Relaxed structures from a DFT study of interstitial Co in InAl7N8 (Cm)

They can include metastable forms and reference structures, such as a clean host or a free molecule. Learned potentials proposed many of the starting structures, and made any amorphous part.

A periodic cell (Al56CoIn8N64, charge +3), relaxed in r2SCAN:
129
Lattice="-10.1702 -6.3149 -0.003 10.1702 -6.3149 0.003 0.0301 -6.3149 10.9582" pbc="T T T"
N -2.972 -9.473 0.003
Al -0.02 -9.472 0.034
N 1.934 -9.472 0.033
Al -5.17 -6.356 0.01
N -8.073 -6.333 0.019
N 2.097 -6.297 0.022
Al 5.001 -6.274 0.013
N 1.921 -3.158 0.031
N -2.936 -3.158 0.092
Al 7.497 -7.689 0.835
Al -2.674 -4.941 0.832
Al 2.545 -11.054 0.962
Al -2.538 -11.007 0.961
N -0.658 -10.951 1.023
N -0.658 -7.994 1.023
Al -7.615 -7.902 0.963
Al -2.539 -7.938 0.96
Al 2.545 -7.89 0.962
N -5.754 -7.798 1.024
N 4.445 -7.767 1.005
N -5.725 -4.863 1.002
N 4.416 -4.833 1.027
Al 2.555 -4.728 0.967
N -0.738 -4.561 1.056
N -0.739 -1.755 1.056
Co -1.847 -3.158 1.848
Al 5.058 -11.059 2.75
N 7.064 -7.945 2.719
N -3.106 -4.687 2.718
Al 0.045 -14.168 2.803
N -3.169 -11.08 2.761
Al 0.012 -11.02 2.765
N 1.927 -11.032 2.768
N -8.254 -7.91 2.77
Al -5.086 -7.879 2.759
N -3.169 -7.866 2.761
Al 0.012 -7.926 2.765
N 1.927 -7.913 2.767
Al 5.058 -7.887 2.75
Al 0.045 -4.777 2.804
Al 5.084 -4.751 2.762
N 1.917 -4.721 2.773
N -0.705 -9.473 3.525
N -5.763 -6.304 3.518
N 4.408 -6.326 3.521
N -0.775 -3.158 3.48
Al -2.461 -12.604 3.669
N -0.559 -12.618 3.672
Al 2.511 -12.618 3.666
Al -7.557 -9.473 3.659
N -5.648 -9.472 3.666
Al -2.593 -9.473 3.664
Al 2.597 -9.472 3.664
N 4.55 -9.473 3.676
Al -2.461 -6.342 3.669
N -0.559 -6.327 3.672
Al 2.511 -6.327 3.666
Al 7.435 -9.473 3.888
In 0.017 -15.787 5.511
In -5.076 -12.627 5.49
N -2.96 -12.64 5.479
Al -0.001 -12.62 5.529
N 1.941 -12.632 5.505
In 5.094 -12.633 5.492
N -8.062 -9.473 5.472
Al -5.093 -9.472 5.519
N -3.145 -9.472 5.509
In 0.021 -9.473 5.482
N 2.137 -9.472 5.488
N -2.96 -6.305 5.479
Al -0.001 -6.324 5.53
N 1.941 -6.312 5.505
Al 5.007 -9.473 5.569
N 6.968 -9.472 5.624
Al 2.556 -14.207 6.438
Al -7.614 -11.053 6.436
Al 2.545 -11.055 6.443
Al -2.532 -11.049 6.434
Al -2.532 -7.896 6.434
Al 2.545 -7.89 6.443
Al -2.54 -14.187 6.472
N -0.661 -14.094 6.49
N -0.656 -11.163 6.495
Al 7.63 -11.072 6.475
N 4.416 -10.954 6.508
N -5.739 -10.932 6.493
N -5.739 -8.012 6.493
N 4.416 -7.991 6.508
N -0.656 -7.782 6.495
N -0.662 -4.851 6.49
N -3.183 -14.231 8.247
Al 0 -14.195 8.241
N 1.908 -14.191 8.246
Al 5.074 -14.223 8.237
N -8.263 -11.069 8.243
Al 0.001 -11.071 8.226
N 1.903 -11.066 8.249
Al 10.17 -11.063 8.244
Al -5.097 -11.037 8.234
Al 5.071 -11.033 8.242
N 6.988 -11.029 8.25
Al 0.001 -7.874 8.226
N 1.903 -7.879 8.249
Al 5.071 -7.913 8.242
N -3.174 -11.031 8.263
N -3.174 -7.914 8.263
N -0.712 -12.621 9.013
N -5.78 -9.472 9.002
N 4.382 -9.473 9.01
N -0.711 -6.323 9.013
Al -2.49 -15.787 9.133
N -0.568 -15.787 9.149
Al 2.491 -15.787 9.13
Al -2.602 -12.653 9.096
Al -7.583 -12.634 9.122
N -5.671 -12.631 9.139
Al 2.587 -12.625 9.125
N 4.5 -12.628 9.142
Al 7.569 -12.607 9.098
Al -2.464 -9.473 9.118
N -0.564 -9.472 9.143
Al 2.503 -9.473 9.121
In 0.031 -18.932 10.948
In 5.081 -15.788 10.95
N -3.185 -12.738 10.928
In 0.031 -12.643 10.947
N 6.985 -12.523 10.931
Al 0.063 -9.473 10.923
In 5.121 -9.473 10.953

A periodic cell (Al56CoIn8N64, charge +1, atomic moments summing to 2 μB), relaxed in r2SCAN:
129
Lattice="-10.1702 -6.3149 -0.003 10.1702 -6.3149 0.003 0.0301 -6.3149 10.9582" pbc="T T T"
N -2.968 -9.472 0.009
Al -0.024 -9.472 0.039
N 1.928 -9.472 0.03
N -8.047 -6.295 -0.001
Al -5.096 -6.307 0.036
N -3.146 -6.312 0.03
N 2.124 -6.335 0.002
Al 5.075 -6.322 0.039
N 7.025 -6.318 0.033
In -5.063 -3.158 -0.003
Al -7.58 -7.843 0.928
Al 2.59 -4.786 0.931
Al -2.537 -11.047 0.959
Al 2.558 -11.04 0.96
N -0.657 -10.94 1.021
N -0.658 -8.004 1.021
Al -2.537 -7.898 0.959
Al 2.558 -7.905 0.96
Al 7.632 -7.892 0.963
N -5.727 -7.778 1.015
N 4.44 -7.785 1.021
N 4.443 -4.851 1.018
N -5.731 -4.844 1.018
Al -2.539 -4.738 0.96
N -0.634 -4.617 1.029
N -0.635 -1.697 1.029
Co 0.962 -3.158 1.829
Al -0.1 -14.088 2.841
N -3.188 -11.06 2.764
Al 5.085 -11.066 2.764
Al -0.006 -11.006 2.76
N 1.908 -11.028 2.767
N -8.27 -7.871 2.788
Al -5.095 -7.873 2.763
N -3.188 -7.884 2.764
Al -0.006 -7.94 2.76
N 1.909 -7.917 2.767
Al 5.086 -7.877 2.764
N 7.011 -7.869 2.774
Al -0.1 -4.857 2.841
N -3.159 -4.76 2.771
N 1.901 -4.759 2.791
Al 5.075 -4.756 2.765
N -0.719 -9.473 3.532
N -5.79 -6.309 3.526
N 4.38 -6.32 3.529
N -0.683 -3.158 3.511
Al -2.531 -12.601 3.675
N -0.614 -12.557 3.709
Al 2.497 -12.606 3.669
Al -7.543 -9.473 3.707
N -5.652 -9.472 3.67
Al -2.605 -9.472 3.66
Al 2.598 -9.472 3.66
N 4.522 -9.472 3.668
Al 7.571 -9.472 3.661
N -0.614 -6.388 3.708
Al -2.531 -6.343 3.676
Al 2.498 -6.338 3.669
In 0.023 -15.787 5.49
In -5.076 -12.63 5.487
N -2.968 -12.629 5.499
Al -0.009 -12.615 5.542
N 1.939 -12.625 5.512
In 5.094 -12.629 5.49
N -8.042 -9.472 5.504
Al -5.095 -9.472 5.529
N -3.151 -9.472 5.51
In 0.019 -9.473 5.479
N 2.131 -9.472 5.487
Al 5.082 -9.472 5.52
N 7.037 -9.472 5.509
N -2.968 -6.315 5.5
Al -0.01 -6.329 5.542
N 1.939 -6.319 5.512
Al -2.526 -14.205 6.442
Al 2.558 -14.206 6.447
Al -7.612 -11.053 6.444
Al -2.533 -11.051 6.438
Al 7.644 -11.053 6.445
Al 2.565 -11.045 6.437
Al -2.533 -7.894 6.438
Al 2.564 -7.899 6.437
N -0.646 -14.092 6.496
N -0.657 -11.157 6.492
N -5.737 -10.938 6.498
N 4.44 -10.933 6.498
N -5.737 -8.006 6.498
N 4.44 -8.011 6.498
N -0.656 -7.788 6.492
N -0.646 -4.853 6.496
N -3.165 -14.229 8.247
Al 0.003 -14.192 8.241
N 1.917 -14.19 8.249
Al 5.08 -14.222 8.242
N -8.254 -11.069 8.246
Al 0.005 -11.083 8.216
N 1.917 -11.071 8.24
Al 10.173 -11.068 8.243
Al -5.091 -11.037 8.24
N -3.179 -11.042 8.241
Al 5.092 -11.033 8.238
N -3.179 -7.902 8.24
Al 0.005 -7.863 8.216
N 1.917 -7.874 8.241
Al 5.091 -7.911 8.238
N 7.005 -11.031 8.25
N -0.695 -12.626 9.006
N -5.778 -9.472 9.009
N 4.391 -9.472 9.002
N -0.695 -6.319 9.005
Al -2.475 -15.787 9.135
N -0.555 -15.787 9.148
Al 2.501 -15.787 9.136
Al -7.561 -12.627 9.126
N -5.641 -12.634 9.149
Al -2.585 -12.632 9.131
Al 2.61 -12.632 9.128
Al 7.586 -12.628 9.134
Al -2.52 -9.473 9.097
N -0.604 -9.473 9.06
Al 2.506 -9.473 9.112
N 4.529 -12.625 9.152
Al -0.132 -9.472 10.84
In -5.046 -15.787 10.95
N 1.959 -9.472 10.94
In -10.124 -12.621 10.95
In 0.047 -12.639 10.954
N -2.905 -9.472 10.955

A periodic cell (Al56CoIn8N64, charge -1), relaxed in r2SCAN:
129
Lattice="-10.1702 -6.3149 -0.003 10.1702 -6.3149 0.003 0.0301 -6.3149 10.9582" pbc="T T T"
N -2.995 -9.473 0.004
Al -0.035 -9.473 0.034
N 1.915 -9.5 0.027
N 2.222 -6.451 0.006
N -8.062 -6.283 0
Al -5.127 -6.316 0.031
N -3.19 -6.319 0.023
In -0.021 -6.276 0.003
Al 5.037 -6.334 0.035
N 7.003 -6.323 0.026
Al -0.016 -3.219 0.007
In -0.002 -0.027 -0.001
Al -2.555 -11.053 0.949
Al -2.55 -7.894 0.946
Al 2.536 -11.053 0.957
N -0.674 -10.945 1.008
N -0.666 -7.998 1.006
Al -7.621 -7.857 0.951
Al 2.553 -7.945 0.968
Al 7.624 -7.909 0.95
N -5.738 -7.773 1.018
N 4.436 -7.806 1.029
N -5.755 -4.851 1.015
Al -2.593 -4.735 0.964
N -0.675 -1.72 1.007
N 4.48 -4.863 1.057
Al 2.615 -4.819 1.114
N -0.763 -4.614 1.078
Al -0.017 -1.606 2.744
Al -5.059 -11.074 2.783
N -3.158 -11.071 2.776
Al 5.056 -11.07 2.762
Al -0.019 -11.035 2.75
N 1.898 -11.034 2.762
N -8.27 -7.907 2.764
Al -5.094 -7.878 2.753
N -3.179 -7.878 2.763
Al -0.015 -7.911 2.751
N 1.9 -7.923 2.773
Al 5.082 -7.881 2.76
N 6.993 -7.878 2.77
N -3.213 -4.757 2.781
Al -0.031 -4.719 2.761
N 1.897 -4.727 2.839
N -0.706 -9.473 3.527
N -5.804 -6.322 3.518
N 4.377 -6.32 3.529
N -0.714 -3.155 3.535
Al 2.477 -12.632 3.647
Al 2.588 -9.476 3.648
Al -2.497 -6.314 3.649
Al -2.484 -12.637 3.658
N -0.571 -12.632 3.664
Al -7.579 -9.461 3.658
N -5.655 -9.475 3.665
Al -2.59 -9.47 3.657
N 4.508 -9.471 3.665
Al 7.57 -9.477 3.654
N -0.579 -6.321 3.669
Al 2.486 -6.336 3.674
In -5.058 -12.627 5.475
N -2.949 -12.627 5.488
Al -0.009 -12.626 5.524
N 1.941 -12.632 5.487
In -10.148 -9.472 5.475
N -8.039 -9.471 5.481
Al -5.094 -9.473 5.512
N -3.143 -9.478 5.506
In 0.021 -9.489 5.495
N 2.131 -9.465 5.463
Al 5.08 -9.47 5.508
N 7.029 -9.468 5.505
In -5.061 -6.319 5.465
N -2.953 -6.317 5.481
Al -0.016 -6.314 5.513
N 1.935 -6.312 5.505
Al -2.517 -14.206 6.432
Al 2.556 -14.21 6.419
Al -2.512 -11.054 6.448
Al 7.643 -11.052 6.433
Al -7.618 -11.047 6.429
Al 2.575 -11.045 6.4
Al -2.52 -7.894 6.428
Al 2.557 -7.888 6.41
N -0.644 -14.1 6.487
N -0.641 -11.173 6.524
N -5.74 -10.938 6.483
N 4.455 -10.939 6.472
N -5.735 -8.007 6.48
N 4.437 -8.002 6.48
N -0.648 -7.779 6.479
N -0.65 -4.848 6.491
N 1.954 -11.043 8.134
N -3.172 -14.226 8.228
Al -0.014 -14.19 8.238
N 1.906 -14.222 8.21
N -8.26 -11.063 8.232
Al 10.166 -11.069 8.238
Al -5.096 -11.03 8.227
N -3.193 -11.033 8.238
Al 5.096 -11.034 8.218
N 7.011 -11.033 8.238
Al -5.068 -7.921 8.215
N -3.172 -7.909 8.224
Al -0.013 -7.868 8.228
Al 5.104 -7.894 8.216
N 1.911 -7.827 8.195
Al 0.023 -11.073 8.31
N -0.761 -12.664 8.982
N -5.797 -9.469 8.988
N 4.44 -9.452 8.968
Al 2.567 -9.368 9.05
N -0.706 -6.307 9.001
Al -2.496 -15.784 9.133
N -0.572 -15.794 9.142
Al 2.486 -15.793 9.131
Al 2.663 -12.714 9.07
Al -7.577 -12.615 9.129
N -5.654 -12.625 9.133
Al -2.611 -12.63 9.127
N 4.569 -12.646 9.114
Al 7.574 -12.633 9.132
Al -2.504 -9.468 9.122
N -0.625 -9.428 9.107
Co 1.715 -11.066 10.19
In -5.069 -9.48 10.942
N 1.981 -9.283 10.935
N -2.971 -9.477 10.953
In 5.071 -9.479 10.952

A periodic cell (Al56CoIn8N64, atomic moments summing to 1 μB), relaxed in r2SCAN:
129
Lattice="-10.1702 -6.3149 -0.003 10.1702 -6.3149 0.003 0.0301 -6.3149 10.9582" pbc="T T T"
N -2.984 -9.474 0.005
Al -0.032 -9.476 0.035
N 1.921 -9.484 0.025
N 2.151 -6.391 0.015
N -8.055 -6.288 0.001
Al -5.117 -6.31 0.035
N -3.173 -6.32 0.025
Al 5.068 -6.33 0.036
N 7.009 -6.315 0.025
N -2.982 -3.154 0.004
In 5.068 -3.152 0.004
Al -0.106 -3.148 0.047
N 1.89 -2.997 0.049
In 0.003 -0.009 0.002
Al -2.542 -11.05 0.954
Al 2.54 -11.045 0.958
N -0.664 -10.94 1.014
N -0.665 -8.008 1.016
Al -2.549 -7.901 0.955
Al 2.542 -7.927 0.965
Al 7.61 -7.888 0.965
Al -7.624 -7.846 0.973
N -5.744 -7.771 1.02
N 4.424 -7.789 1.023
N 4.492 -4.861 1.046
N -5.751 -4.846 1.016
Al -2.58 -4.736 0.967
N -0.697 -1.675 1.033
Al 2.652 -4.83 1.101
N -0.726 -4.622 1.058
Al -5.058 -11.069 2.786
N -3.16 -11.069 2.773
Al 5.063 -11.067 2.764
Al -0.016 -11.033 2.757
N 1.902 -11.032 2.763
N -8.268 -7.903 2.774
Al -5.092 -7.871 2.758
N -3.179 -7.877 2.766
Al -0.014 -7.911 2.759
N 1.904 -7.914 2.771
Al 5.071 -7.879 2.765
N 6.981 -7.873 2.775
Al 10.155 -7.91 2.763
N -3.201 -4.754 2.777
Al -0.024 -4.719 2.763
N 1.904 -4.729 2.807
N -0.705 -9.471 3.53
N -5.803 -6.315 3.524
N 4.372 -6.313 3.527
N -0.713 -3.156 3.53
Al -2.485 -12.632 3.657
N -0.571 -12.628 3.669
Al 2.48 -12.626 3.655
Al -7.577 -9.463 3.657
N -5.655 -9.471 3.663
Al -2.589 -9.47 3.657
Al 2.585 -9.475 3.655
N 4.503 -9.472 3.669
Al 7.567 -9.472 3.656
Al -2.497 -6.314 3.653
N -0.577 -6.316 3.666
Al 2.485 -6.329 3.676
In -5.059 -12.626 5.476
N -2.953 -12.63 5.485
Al -0.01 -12.627 5.519
N 1.942 -12.633 5.496
N -8.037 -9.471 5.48
Al -5.095 -9.47 5.514
N -3.145 -9.47 5.505
In 0.02 -9.481 5.488
N 2.131 -9.47 5.482
Al 5.08 -9.469 5.513
N 7.029 -9.473 5.508
In -5.06 -6.317 5.471
N -2.952 -6.315 5.484
Al -0.015 -6.315 5.513
N 1.936 -6.309 5.504
In 0.023 -3.161 5.476
Al -2.516 -14.207 6.43
Al 2.557 -14.211 6.424
Al -2.528 -11.052 6.435
Al 2.569 -11.058 6.409
Al 7.651 -11.053 6.435
Al -7.613 -11.046 6.429
Al -2.519 -7.892 6.431
Al 2.561 -7.879 6.406
N -0.641 -14.101 6.483
N -0.656 -11.168 6.5
N -5.735 -10.937 6.488
N 4.448 -10.937 6.487
N -5.735 -8.005 6.488
N 4.436 -8.002 6.487
N -0.644 -7.779 6.487
N -0.643 -4.851 6.493
Al -5.049 -14.202 8.21
N -3.16 -14.228 8.23
Al -0.009 -14.198 8.23
N 1.912 -14.212 8.229
N -8.254 -11.063 8.234
N 1.932 -11.086 8.167
Al 10.171 -11.069 8.239
Al -5.088 -11.029 8.23
N -3.182 -11.032 8.238
Al 5.109 -11.037 8.224
N 7.016 -11.037 8.241
Al -5.066 -7.921 8.221
N -3.166 -7.908 8.232
Al -0.005 -7.873 8.23
N 1.924 -7.83 8.203
Al -0.02 -11.087 8.258
N -0.75 -12.666 8.977
N -5.787 -9.469 8.997
Al 2.618 -9.355 9.017
N 4.461 -9.449 8.977
N -0.692 -6.314 9.004
Al -2.484 -15.788 9.132
N -0.562 -15.791 9.143
Al 2.494 -15.795 9.132
Al 2.665 -12.71 9.093
Al -7.568 -12.607 9.129
N -5.645 -12.627 9.138
Al -2.61 -12.633 9.124
N 4.558 -12.642 9.132
Al 7.59 -12.632 9.132
Al -2.501 -9.468 9.124
N -0.604 -9.447 9.12
Co 1.63 -10.933 10.155
In -0.025 -12.62 10.948
In -5.06 -9.476 10.95

A periodic cell (Al56CoIn8N64, charge +2, atomic moments summing to 1 μB), relaxed in r2SCAN:
129
Lattice="-10.1702 -6.3149 -0.003 10.1702 -6.3149 0.003 0.0301 -6.3149 10.9582" pbc="T T T"
N -2.975 -9.473 0.002
Al -0.018 -9.472 0.035
N 1.935 -9.472 0.034
In 5.085 -9.472 0.012
N -8.052 -6.321 0.012
Al -5.163 -6.349 0.018
N 2.118 -6.309 0.014
Al 5.008 -6.281 0.021
N 1.927 -3.158 0.032
N -2.914 -3.158 0.097
Al 7.532 -7.682 0.876
Al -2.637 -4.948 0.871
Al 2.552 -11.051 0.962
Al -2.538 -11.008 0.964
N -0.659 -10.94 1.021
N -0.659 -8.005 1.021
Al -7.62 -7.897 0.961
Al -2.538 -7.938 0.963
Al 2.553 -7.893 0.962
N -5.755 -7.795 1.026
N 4.445 -7.77 1.014
N -5.726 -4.86 1.011
N 4.415 -4.835 1.029
Al 2.55 -4.733 0.963
N -0.689 -4.633 1.017
N -0.69 -1.685 1.018
Co -1.817 -3.158 1.831
Al 0.032 -14.164 2.778
N -3.176 -11.069 2.765
Al 5.062 -11.074 2.762
Al 0.003 -11.02 2.763
N 1.92 -11.032 2.768
N -8.259 -7.909 2.769
Al -5.093 -7.88 2.762
N -3.176 -7.875 2.766
Al 0.003 -7.924 2.763
N 1.92 -7.912 2.768
Al 5.062 -7.87 2.763
N 7.016 -7.885 2.758
Al 0.033 -4.782 2.777
N -3.153 -4.743 2.755
N 1.911 -4.721 2.771
Al 5.077 -4.749 2.765
N -0.709 -9.473 3.528
N -5.783 -6.315 3.527
N 4.386 -6.314 3.531
N -0.764 -3.158 3.472
Al -2.481 -12.604 3.675
N -0.568 -12.616 3.673
Al 2.499 -12.622 3.666
Al -7.567 -9.472 3.657
N -5.655 -9.472 3.671
Al -2.597 -9.472 3.668
Al 2.596 -9.472 3.663
N 4.54 -9.472 3.677
Al -2.481 -6.339 3.675
N -0.568 -6.329 3.673
Al 2.499 -6.322 3.666
Al 7.423 -9.472 3.847
In -5.076 -12.624 5.49
N -2.962 -12.629 5.495
Al -0.009 -12.622 5.526
N 1.935 -12.632 5.509
In 5.094 -12.636 5.493
N -8.064 -9.472 5.473
Al -5.095 -9.472 5.523
N -3.146 -9.472 5.516
In 0.021 -9.472 5.483
N 2.135 -9.472 5.489
In 10.179 -9.472 5.483
N -2.962 -6.314 5.494
Al -0.009 -6.322 5.527
N 1.935 -6.312 5.509
Al 5.013 -9.472 5.562
N 6.973 -9.472 5.606
Al 2.554 -14.21 6.439
Al 2.546 -11.055 6.444
Al -7.616 -11.049 6.436
Al -2.53 -11.046 6.446
Al -2.53 -7.898 6.446
Al 2.545 -7.889 6.444
Al -2.539 -14.189 6.466
N -0.659 -14.1 6.483
N -0.654 -11.162 6.498
Al 7.631 -11.069 6.469
N 4.418 -10.952 6.508
N -5.74 -10.931 6.501
N -5.74 -8.013 6.501
N 4.417 -7.992 6.508
N -0.653 -7.782 6.498
N -0.66 -4.844 6.484
N -3.18 -14.231 8.246
Al 0.002 -14.198 8.233
N 1.913 -14.194 8.246
Al 5.081 -14.226 8.245
N -8.258 -11.065 8.243
Al 0.003 -11.073 8.232
Al 10.172 -11.06 8.236
Al -5.089 -11.033 8.242
Al 5.075 -11.032 8.243
N 6.991 -11.028 8.249
Al 0.003 -7.871 8.232
Al 5.075 -7.912 8.243
N 1.908 -11.069 8.251
N -3.168 -11.027 8.271
N -3.168 -7.916 8.271
N 1.908 -7.876 8.251
N -0.707 -12.632 9.001
N -5.771 -9.472 9.02
N 4.383 -9.472 9.01
N -0.707 -6.312 9.002
Al -2.487 -15.787 9.134
N -0.565 -15.787 9.146
Al 2.5 -15.787 9.137
Al -2.595 -12.652 9.105
Al -7.575 -12.63 9.124
N -5.661 -12.63 9.139
Al 2.596 -12.629 9.127
N 4.51 -12.628 9.142
Al 7.576 -12.607 9.108
Al -2.456 -9.472 9.141
N -0.554 -9.472 9.145
Al 2.501 -9.472 9.126
In 0.048 -18.918 10.938
N -3.179 -12.731 10.938
In 0.049 -12.658 10.937
N 6.991 -12.529 10.941
Al 0.053 -9.473 10.944
In 5.117 -9.473 10.957

A periodic cell (Al28CoIn4N32, charge +1, atomic moments summing to 1.9 μB), relaxed in r2SCAN:
65
Lattice="-5.0701 6.3149 5.4776 5.0701 6.3149 -5.4776 -5.1002 6.3149 -5.4806" pbc="T T T"
Al -0.017 11.033 -8.202
N -0.718 9.472 -7.451
Al -2.602 9.47 -7.323
Al -2.494 12.616 -7.314
N -0.585 12.624 -7.304
Al -2.696 15.784 -7.133
Al -0.062 6.292 -5.459
Al -5.062 9.467 -5.497
N -3.136 9.472 -5.47
In 0.011 9.471 -5.502
N 2.132 9.47 -5.472
N -2.946 12.633 -5.477
In -5.048 12.654 -5.51
Al -0.06 12.65 -5.458
Al -5.146 15.785 -5.421
N -3.199 15.783 -5.365
Al 2.47 7.73 -4.624
N -0.638 7.78 -4.479
Al -2.521 7.895 -4.543
N -5.734 7.97 -4.497
N -5.734 10.967 -4.5
Al -2.52 11.048 -4.54
N -0.637 11.162 -4.48
Al -2.537 14.196 -4.492
N -5.749 14.305 -4.463
N -5.747 17.265 -4.463
N -3.174 4.725 -2.699
Al -0.002 4.754 -2.729
N 1.91 4.751 -2.724
Al -5.059 7.877 -2.716
N -3.16 7.919 -2.74
Al -0.005 7.875 -2.733
N 1.922 7.865 -2.719
N -3.162 11.021 -2.739
Al -5.061 11.062 -2.717
Al -0.004 11.064 -2.733
Al -5.089 14.225 -2.724
N -3.176 14.215 -2.697
N -0.705 6.316 -1.969
N -0.704 12.622 -1.967
Al -2.59 6.333 -1.855
N -5.782 9.469 -1.916
Al -2.589 12.607 -1.856
Al -2.476 3.155 -1.835
N -0.56 3.154 -1.832
Al -2.48 9.47 -1.839
N -0.55 9.47 -1.815
Al -7.564 12.637 -1.836
N -5.655 12.631 -1.827
N -3.181 6.395 -0.024
In -5.032 9.469 0.023
N -2.932 9.471 -0.008
N -3.182 12.545 -0.024
In -10.118 12.599 -0.032
N -8.017 12.623 0.001
Al -2.599 4.894 0.849
N -5.738 7.789 1.014
Al -2.519 7.915 0.952
Al -2.518 11.026 0.952
Al -7.608 11.058 0.983
N -5.737 11.152 1.013
Co -1.757 3.156 1.837
Al -5.072 7.869 2.749
N -3.147 4.758 2.756
N -3.16 7.874 2.754

A periodic cell (Al56CoIn8N64, charge -1), relaxed in r2SCAN:
129
Lattice="-10.1702 -6.3149 -0.003 10.1702 -6.3149 0.003 0.0301 -6.3149 10.9582" pbc="T T T"
In -5.079 -9.467 0.006
Al -0.013 -9.481 0.021
N 1.935 -9.483 0.022
N -8.042 -6.328 0.004
Al -5.109 -6.329 0.043
N -3.16 -6.313 0.002
Al 5.05 -6.323 0.03
N 7.001 -6.337 0.015
N -2.97 -3.17 0.018
Al -0.032 -3.165 0.036
N 1.921 -3.161 0.025
Al -2.535 -11.095 0.88
Al 2.565 -11.063 0.947
Al -2.516 -7.878 0.886
Al 2.548 -7.896 0.948
N -0.657 -10.959 0.981
N -0.637 -8.006 0.979
Al -7.613 -7.903 0.966
Al 7.62 -7.907 0.956
N -5.742 -7.786 1.04
N 4.424 -7.789 1.012
N -5.734 -4.851 1.006
N 4.418 -4.858 0.998
Al -2.55 -4.749 0.959
Al 2.545 -4.74 0.952
N -0.67 -4.631 1.011
N -0.672 -1.698 1.01
N -3.133 -7.832 2.608
N -3.184 -11.173 2.659
Al 0.031 -11.082 2.712
N 1.916 -11.049 2.74
Al 0.005 -7.904 2.726
Al 5.054 -4.764 2.747
Al -0.01 -4.72 2.748
N 1.887 -4.734 2.748
Al 5.06 -11.076 2.763
N -8.292 -7.92 2.756
Al -5.083 -7.895 2.828
N 1.914 -7.912 2.753
Al 5.067 -7.885 2.758
N 6.982 -7.894 2.763
N -3.19 -4.744 2.769
Al -0.023 -1.61 2.751
Al -2.472 -9.593 3.297
N -0.62 -9.516 3.44
N -5.852 -6.292 3.496
N 4.369 -6.329 3.52
N -0.727 -3.166 3.516
Al -2.5 -12.657 3.646
Al 2.468 -12.64 3.649
Al -7.618 -9.49 3.647
N -5.746 -9.538 3.635
N -0.58 -12.641 3.653
Al 2.57 -9.482 3.653
N 4.494 -9.473 3.664
Al 7.556 -9.475 3.663
Al -2.453 -6.268 3.66
N -0.543 -6.31 3.658
Al 2.479 -6.316 3.65
Co -3.357 -8.159 4.508
In -5.049 -6.383 5.439
In -5.077 -12.61 5.477
N -2.963 -12.617 5.479
Al -0.027 -12.623 5.511
N 1.909 -12.63 5.498
N -8.073 -9.47 5.482
In -0.065 -9.459 5.451
N 2.086 -9.477 5.477
Al 5.064 -9.485 5.513
In 10.169 -9.462 5.475
Al -5.096 -9.429 5.524
N 7.018 -9.448 5.516
Al -0.016 -6.303 5.521
N 1.937 -6.313 5.503
N -2.907 -6.245 5.564
N -3.186 -9.46 5.883
Al -2.539 -14.188 6.432
Al 2.521 -14.205 6.44
Al 2.552 -11.055 6.416
Al -7.621 -11.044 6.428
Al 2.541 -7.903 6.425
N -0.661 -14.087 6.493
N -0.647 -11.163 6.494
Al -2.534 -11.052 6.486
N 4.437 -10.969 6.469
Al 7.646 -11.01 6.467
N -5.757 -10.933 6.497
N -5.812 -7.993 6.545
N 4.425 -8.011 6.483
N -0.595 -7.761 6.529
N -0.641 -4.83 6.503
Al -2.471 -7.843 6.584
N -3.173 -14.221 8.239
Al -0.01 -14.187 8.235
Al 5.081 -14.221 8.243
N -8.249 -11.071 8.246
Al 0.005 -11.063 8.229
N 1.92 -11.069 8.236
Al 10.182 -11.066 8.239
Al -5.082 -11.029 8.229
Al 5.081 -11.04 8.218
Al 5.079 -7.915 8.227
N 1.893 -14.191 8.254
N -3.174 -11.054 8.291
N 7 -11.016 8.265
N -3.175 -7.877 8.336
Al 0.033 -7.874 8.258
N 1.938 -7.88 8.252
N -0.699 -12.624 8.996
N -5.783 -9.473 9.005
N 4.391 -9.479 9.001
N -0.691 -6.309 9.005
Al -2.481 -15.778 9.119
N -0.56 -15.787 9.136
Al 2.503 -15.786 9.127
Al -7.554 -12.632 9.129
N -5.644 -12.637 9.142
Al -2.588 -12.629 9.132
Al 2.603 -12.632 9.124
N 4.516 -12.621 9.148
Al -2.489 -9.477 9.142
N -0.56 -9.47 9.146
Al 2.507 -9.48 9.133
Al 7.588 -12.61 9.152
N -2.932 -15.799 10.94
In 0.046 -12.62 10.94
In -5.046 -9.477 10.95
In 0.053 -6.338 10.946
N 2.152 -12.632 10.958

A periodic cell (Al28CoIn4N32, charge -1), relaxed in r2SCAN:
65
Lattice="-5.0701 6.3149 5.4776 5.0701 6.3149 -5.4776 -5.1002 6.3149 -5.4806" pbc="T T T"
Al -0.039 11.007 -8.227
N -0.762 9.48 -7.402
Al -2.634 9.477 -7.282
Al -2.498 12.61 -7.322
N -0.589 12.625 -7.303
Al -2.641 15.855 -7.341
N -3.331 16.236 -5.684
In -5.046 6.288 -5.451
Al -0.02 6.346 -5.454
N -2.947 6.427 -5.477
In 0.054 9.46 -5.493
N 2.158 9.488 -5.483
N -2.929 12.452 -5.513
Al 0.038 12.549 -5.48
In -5.027 12.705 -5.455
N 1.907 6.32 -5.416
N -3.174 9.448 -5.434
Al -5.106 9.479 -5.427
N -0.646 7.802 -4.455
Al -2.524 7.932 -4.504
Al 2.557 7.901 -4.523
N -5.742 8.005 -4.464
Al -2.524 10.949 -4.51
N -5.714 10.97 -4.475
N -0.651 11.125 -4.462
N -5.849 14.335 -4.483
N -5.857 17.296 -4.454
Al -2.345 13.798 -4.414
Co -3.367 15.497 -3.936
Al -5.113 14.26 -2.751
N 1.886 4.749 -2.699
N -3.201 4.811 -2.699
Al -0.007 4.773 -2.708
Al -5.102 7.91 -2.718
N -3.188 7.93 -2.708
Al -0.009 7.89 -2.71
N 1.91 7.887 -2.702
Al -5.098 11.048 -2.718
N -3.182 11.022 -2.702
Al 0.001 11.06 -2.717
N -3.165 14.123 -2.574
N -5.812 9.479 -1.967
N -0.693 6.331 -1.935
N -0.698 12.61 -1.926
Al -2.439 3.174 -1.846
N -0.53 3.163 -1.805
Al -2.583 6.348 -1.824
Al -2.535 9.47 -1.8
N -0.63 9.472 -1.832
Al -7.581 12.646 -1.83
N -5.668 12.642 -1.824
Al -2.587 12.581 -1.75
N -3.124 6.308 0.002
In -5.203 9.45 0.032
N -3.052 9.477 0.012
Al -0.083 9.534 0.024
Al -2.486 4.761 0.925
Al -7.564 11.181 0.928
N -5.584 7.661 1.029
Al -2.602 7.9 0.953
Al -2.605 11.045 0.969
N -5.695 11.212 1.019
N -3.158 4.804 2.688
Al -5.051 7.857 2.799
N -3.164 7.889 2.783
